Relaxed point defects in CaGeO3 (C2/c)

Each is one defect in a periodic cell, named by the atoms that it adds and removes. Nearby atoms may have rearranged, and its site needn't be the most stable one. Unless it was free, the lattice is the bulk crystal's, which may come from another functional.

N in place of one O atom (Ca12Ge12NO35, charge +1), loosely relaxed in r2SCAN:
60
Lattice="6.4 -4.8223 -5.265 -6.4 -4.8223 5.265 -9.1487 0 -5.4974" pbc="T T T"
O -4.359 -3.86 -8.931
O -2.387 -5.822 -7.27
Ge -0.701 -5.535 -6.916
Ge -6.69 -5.833 -6.719
Ca -3.753 -4.009 -6.717
O -4.917 -2.171 -6.276
O -5.023 -5.846 -6.223
N -0.605 -3.833 -5.977
O -7.716 -5.411 -5.288
O 2.66 -5.207 -5.101
O -2.837 -7.425 -4.694
O -8.144 -8.56 -4.635
O -8.149 -2.772 -4.608
O -3.06 -3.825 -4.492
Ge -6.437 -8.652 -4.267
Ca -9.584 -6.674 -4.255
Ge -1.346 -3.753 -4.165
Ca -9.376 -0.924 -4.192
Ca -4.255 -5.768 -4.058
Ca -4.365 -1.896 -4.066
Ca 0.907 -6.715 -3.966
Ge -7.367 -4.178 -4.001
Ge 3.094 -3.946 -3.842
O -5.707 -3.941 -3.56
O -10.963 -2.413 -3.596
O -5.755 -7.312 -3.424
O -0.592 -2.399 -3.401
O -11.271 -5.163 -3.154
O -6.174 -0.462 -3.201
O -0.864 -5.138 -3.036
O -8.326 -5.053 -2.642
O -3.082 -9.231 -2.488
O 2.122 -4.453 -2.384
O 1.808 -7.239 -1.958
O -3.4 -2.306 -2.014
O -3.523 -5.687 -1.905
Ge -12.178 -5.641 -1.653
Ge -1.828 -5.621 -1.549
Ca -10.09 -2.925 -1.525
O -8.002 -7.755 -1.424
Ca -4.691 -7.677 -1.398
Ca -4.924 -3.795 -1.403
Ca 0.261 -8.728 -1.334
Ca 0.309 -2.937 -1.333
Ge -2.726 -0.913 -1.269
Ge -7.734 -5.938 -1.177
O -1.155 -7.052 -0.857
O -6.068 -5.728 -0.85
O -6.278 -1.972 -0.809
O -1.044 -0.958 -0.828
O -11.84 -4.293 -0.459
O -1.449 -4.346 -0.286
O -8.841 -5.365 0.121
O -4.149 -3.799 0.729
O -3.976 -7.333 0.751
Ge -2.463 -3.815 1.145
Ca -5.386 -5.709 1.33
Ge -8.504 -3.973 1.308
O -6.815 -3.864 1.71
O -4.738 -5.803 3.554

N in place of one O atom (Ca12Ge12NO35, charge +3, atomic moments summing to 1.5 μB), loosely relaxed in r2SCAN:
60
Lattice="6.4 -4.8223 -5.265 -6.4 -4.8223 5.265 -9.1487 0 -5.4974" pbc="T T T"
O -4.444 -3.821 -8.879
Ge -6.717 -5.479 -6.699
Ca -3.716 -3.866 -6.726
O -1.879 -5.379 -6.547
O -5.035 -5.742 -6.303
O -5.272 -2.389 -6.053
O -7.708 -4.537 -5.408
O 2.789 -5.197 -5.12
N -0.315 -3.798 -4.849
Ge -1.792 -5.286 -4.668
O -8.192 -8.855 -4.58
O -2.664 -7.029 -4.646
O -3.079 -4.123 -4.507
Ge -6.478 -8.807 -4.3
Ca -9.722 -0.875 -4.254
Ca -4.044 -1.941 -4.172
Ca -9.41 -6.788 -4.097
Ca -4.637 -5.684 -4.023
Ge 3.063 -3.799 -3.962
Ca 1.147 -6.683 -3.92
O -0.336 -2.954 -3.94
Ge -7.301 -3.749 -3.843
O -5.973 -7.314 -3.611
O -10.722 -2.733 -3.622
O -7.809 -2.052 -3.558
O -5.625 -3.72 -3.44
O -0.936 -5.606 -3.051
O -11.264 -5.422 -3.108
O -5.805 -0.299 -3.012
O -8.375 -4.483 -2.618
O 2.009 -4.355 -2.576
O -3.027 -9.042 -2.513
O -3.323 -2.216 -2.082
Ge -6.92 -1.363 -2.106
O -3.576 -5.899 -1.98
O -8.694 -7.079 -1.886
O 1.644 -6.931 -1.67
Ge -12.29 -5.861 -1.66
Ca 0.112 -3.108 -1.556
Ca -4.962 -7.757 -1.524
Ge -1.9 -5.964 -1.505
Ca -4.648 -3.879 -1.369
Ca -10.239 -3.062 -1.441
Ge -2.69 -0.791 -1.359
Ca 0.384 -8.743 -1.339
Ge -7.909 -5.669 -1.312
O -6.213 -5.702 -0.95
O -0.992 -1.021 -0.98
O -6.197 -2.213 -0.79
O -1.212 -7.294 -0.654
O -11.975 -4.415 -0.554
O -1.53 -4.53 -0.387
O -8.915 -4.958 0.071
O -4.016 -7.252 0.531
O -4.077 -3.859 0.856
Ca -5.436 -5.681 1.213
Ge -2.379 -4.088 1.164
Ge -8.423 -3.737 1.331
O -6.743 -3.793 1.718
O -4.836 -5.975 3.426

N in place of one O atom (Ca12Ge12NO35, charge +2, atomic moments summing to 0.7 μB), loosely relaxed in r2SCAN:
60
Lattice="6.4 -4.8223 -5.265 -6.4 -4.8223 5.265 -9.1487 0 -5.4974" pbc="T T T"
O -4.376 -3.99 -8.993
O 0.372 -4.643 -8.181
Ge -6.078 -6.3 -7.451
O -2.255 -5.714 -7.274
Ge -0.592 -5.464 -6.821
Ca -3.729 -3.886 -6.781
O -4.886 -5.915 -6.258
O -5.108 -2.202 -6.185
O -0.213 -4.267 -5.501
O 2.659 -5.306 -5.213
O -8.277 -8.769 -4.719
O -2.907 -3.743 -4.655
O -8.167 -2.959 -4.742
O -2.927 -7.401 -4.495
O -7.311 -5.898 -4.5
Ge -6.613 -8.526 -4.371
Ca -9.374 -1.044 -4.179
Ca -9.643 -6.795 -4.149
Ca -4.118 -5.577 -4.085
Ge -1.258 -3.741 -4.112
Ca -4.265 -1.835 -4.083
N -6.308 -6.679 -3.96
Ca 0.751 -6.633 -4.004
Ge 3.106 -4.033 -3.996
Ge -7.23 -4.079 -3.842
O -5.547 -3.789 -3.606
O -11.225 -2.323 -3.387
O -0.59 -2.33 -3.4
O -11.235 -5.094 -3.03
O -0.905 -5.044 -2.858
O 2.238 -4.813 -2.607
O -8.153 -4.359 -2.326
O -8.583 -7.173 -2.122
O -3.359 -2.47 -2.069
O 1.767 -7.396 -1.938
O -3.577 -5.73 -1.863
Ge -12.245 -5.625 -1.594
Ca 0.131 -8.785 -1.379
Ca -4.777 -7.775 -1.373
Ge -1.894 -5.609 -1.434
Ca -4.986 -3.87 -1.383
Ca -9.814 -2.973 -1.374
Ca 0.335 -2.983 -1.419
Ge -7.899 -5.835 -1.275
Ge -2.704 -1.075 -1.311
O -6.265 -2.082 -0.955
O -6.197 -5.905 -0.916
O -1.175 -7.041 -0.803
O -1.045 -1.114 -0.787
O -11.871 -4.276 -0.385
O -1.478 -4.332 -0.148
O -8.937 -5.273 0.11
O -3.989 -7.384 0.715
O -4.182 -3.774 0.743
Ge -2.535 -3.844 1.237
Ca -5.406 -5.713 1.254
Ge -8.522 -3.994 1.354
O -6.821 -3.851 1.649
O -9.447 -4.514 2.805
O -4.774 -5.793 3.486

N in place of one O atom (Ca12Ge12NO35, atomic moments summing to 0.7 μB), loosely relaxed in r2SCAN:
60
Lattice="6.4 -4.8223 -5.265 -6.4 -4.8223 5.265 -9.1487 0 -5.4974" pbc="T T T"
O -4.393 -3.865 -8.928
O -2.342 -5.82 -7.262
Ge -0.647 -5.711 -6.861
Ge -6.694 -5.737 -6.675
Ca -3.671 -3.927 -6.743
O -5.008 -5.793 -6.252
O -5.114 -2.3 -6.184
N -0.265 -4.277 -5.7
O -7.673 -5.279 -5.207
O 2.664 -5.227 -5.066
O -2.81 -7.34 -4.66
O -8.017 -2.547 -4.743
O -8.115 -8.671 -4.647
O -2.947 -3.858 -4.551
Ge -6.422 -8.752 -4.24
Ca -9.451 -0.922 -4.165
Ca -9.444 -6.728 -4.137
Ca -4.278 -5.741 -4.075
Ge -1.249 -3.89 -4.134
Ca -4.275 -1.901 -4.082
Ca 0.93 -6.751 -3.975
Ge -7.312 -3.934 -4.011
Ge 3.067 -3.912 -3.843
O -5.627 -3.865 -3.584
O -10.937 -2.505 -3.577
O -5.714 -7.371 -3.492
O -0.611 -2.47 -3.384
O -11.235 -5.253 -3.103
O -6.095 -0.509 -3.115
O -0.834 -5.225 -2.929
O -8.292 -4.431 -2.551
O -3.102 -9.214 -2.473
O 2.088 -4.397 -2.38
O -8.558 -7.178 -2.031
O -3.439 -2.296 -1.975
O 1.764 -7.14 -1.895
O -3.513 -5.749 -1.904
Ge -12.218 -5.726 -1.639
Ge -1.828 -5.704 -1.474
Ca -10.068 -2.936 -1.49
Ca -4.797 -7.697 -1.414
Ca -4.889 -3.892 -1.404
Ca 0.291 -8.731 -1.32
Ge -7.899 -5.745 -1.331
Ca 0.289 -2.929 -1.333
Ge -2.741 -0.899 -1.258
O -6.21 -5.767 -0.914
O -6.326 -2.249 -0.808
O -1.056 -0.951 -0.832
O -1.163 -7.115 -0.741
O -11.846 -4.378 -0.452
O -1.468 -4.374 -0.265
O -8.891 -5.256 0.12
O -4.016 -7.321 0.716
O -4.149 -3.87 0.776
Ge -2.459 -3.915 1.196
Ca -5.503 -5.739 1.274
Ge -8.522 -3.919 1.327
O -6.836 -3.855 1.756
O -4.762 -5.787 3.454

N in place of one O atom (Ca32Ge32NO95, charge -1), relaxed in r2SCAN:
160
Lattice="7.9316 0 10.8398 10.3658 9.6447 0.1549 -10.3658 9.6447 -0.1549" pbc="T T T"
O -3.715 9.213 0.197
O 1.479 4.396 0.27
O 6.66 9.202 0.337
O 1.468 14.034 0.271
O -4.018 11.95 0.677
O 1.154 16.755 0.734
O 1.046 0.969 0.834
O -4.141 5.78 0.771
O 1.156 7.129 0.761
O 6.343 11.935 0.817
O 6.219 5.787 0.916
O 1.031 10.611 0.863
Ge -7.635 10.511 1.124
Ge -2.454 5.725 1.196
Ge -2.46 15.379 1.192
Ca -0.302 2.919 1.332
Ca -5.507 7.745 1.269
Ca -0.304 8.729 1.341
Ge 2.719 10.557 1.289
Ca -0.305 12.582 1.337
Ca 4.872 3.898 1.419
Ca 4.877 7.756 1.414
Ge -3.337 10.546 1.406
Ca 4.89 13.538 1.411
Ge 1.852 5.729 1.48
Ca 10.081 8.73 1.487
Ge 7.039 10.537 1.543
Ge 1.853 15.37 1.477
O -1.647 10.606 1.823
O 3.537 5.783 1.909
O -1.764 7.127 1.919
O 3.544 15.403 1.883
O 3.428 2.275 1.991
O 8.722 10.601 1.981
O 3.408 11.96 2.012
O 8.593 7.137 2.067
O -7.293 9.128 2.251
O -2.079 4.392 2.403
O -2.083 14.043 2.397
O 3.102 9.222 2.494
O 0.867 5.259 2.941
O -4.309 10.064 2.87
O 0.852 14.868 2.919
O 6.049 10.063 3.008
O 0.533 2.54 3.416
O -4.615 7.331 3.354
O 0.558 12.15 3.425
O 5.736 7.339 3.508
O 0.436 8.68 3.521
O 5.619 3.872 3.594
O 10.798 8.658 3.645
O 5.623 13.486 3.594
Ge -3.063 13.57 3.865
Ca -0.906 6.705 4.012
Ge 2.121 8.738 3.95
Ca -0.907 10.559 4.004
Ge 7.31 13.545 4.024
Ge 2.127 18.41 3.986
Ca 4.245 1.868 4.109
Ca 4.278 5.734 4.09
Ge -3.92 8.732 4.075
Ca 4.278 11.533 4.09
Ge 1.246 13.557 4.141
Ca 4.272 15.375 4.076
Ge 1.241 3.922 4.15
Ca 9.486 6.739 4.154
Ge 6.431 8.741 4.227
Ca 9.502 10.538 4.175
O -2.225 8.673 4.479
O 2.927 3.881 4.57
O -2.359 12.169 4.58
O 2.93 13.49 4.573
O 2.74 16.882 4.579
O 2.811 7.336 4.671
O 8.112 8.686 4.663
O 7.999 12.142 4.742
O 7.681 5.255 5.231
O 2.5 10.072 5.155
O 7.678 14.886 5.225
N 13.005 10.034 5.338
O 0.249 4.414 5.603
O -4.843 9.192 5.569
O 0.261 14.036 5.605
O 5.437 9.223 5.686
O -0.046 7.138 6.1
O 5.174 2.334 6.18
O -0.169 10.61 6.184
O 5.121 11.952 6.184
O 5.009 5.785 6.273
O 10.295 7.125 6.266
O 5.002 15.436 6.256
O 10.193 10.616 6.372
Ge 1.515 10.555 6.614
Ge 6.698 5.737 6.693
Ca -1.521 8.734 6.673
Ge 11.935 10.557 6.696
Ca -1.518 12.579 6.678
Ge 6.685 15.372 6.683
Ca 3.576 17.49 6.662
Ca 3.649 3.884 6.757
Ge 0.637 5.73 6.822
Ca 3.668 7.747 6.759
Ca 8.87 8.751 6.844
Ca 8.879 12.55 6.832
Ca 3.663 13.57 6.753
Ge 5.837 0.917 6.897
Ge 5.814 10.549 6.903
Ge 10.996 5.723 6.972
O 2.324 5.787 7.246
O -2.838 10.621 7.167
O 2.313 15.434 7.239
O 7.496 10.606 7.335
O 2.203 11.958 7.336
O 7.381 7.143 7.416
O 7.404 16.761 7.403
O 12.502 11.996 7.514
O 1.89 9.217 7.814
O 7.075 4.408 7.906
O 7.061 14.039 7.896
O 12.258 9.274 8.044
O 10.011 5.242 8.436
O 4.825 10.066 8.363
O 10.02 14.891 8.437
O 15.227 10.119 8.528
O -0.658 12.156 8.766
O 4.496 17.019 8.782
O 4.394 3.859 8.941
O 4.517 7.332 8.851
O -0.783 8.679 8.853
O 9.677 12.162 8.949
O 4.391 13.512 8.937
O 9.571 8.679 9.04
Ge 0.904 8.742 9.279
Ca -2.128 10.554 9.349
Ge 6.081 3.917 9.359
Ca 3.051 5.728 9.43
Ca 3.05 11.545 9.428
Ge 6.079 13.562 9.359
Ca 3.057 15.414 9.409
Ca 8.242 6.717 9.503
Ge 11.266 8.752 9.452
Ca 8.233 10.556 9.514
Ca 8.234 16.353 9.496
Ge 10.394 3.914 9.647
Ge 5.2 8.735 9.575
Ca 13.384 11.514 9.553
Ge 15.568 8.747 9.695
Ge 10.387 13.559 9.652
O 1.716 13.515 9.914
O 1.593 7.338 9.999
O 6.886 8.68 10.001
O 6.888 18.317 9.98
O 6.781 2.52 10.079
O 6.762 12.16 10.088
O 12.072 13.506 10.082
O 11.935 7.335 10.183
O 1.276 10.083 10.469
O 6.459 5.249 10.571
O 6.451 14.899 10.564
O 11.635 10.071 10.683
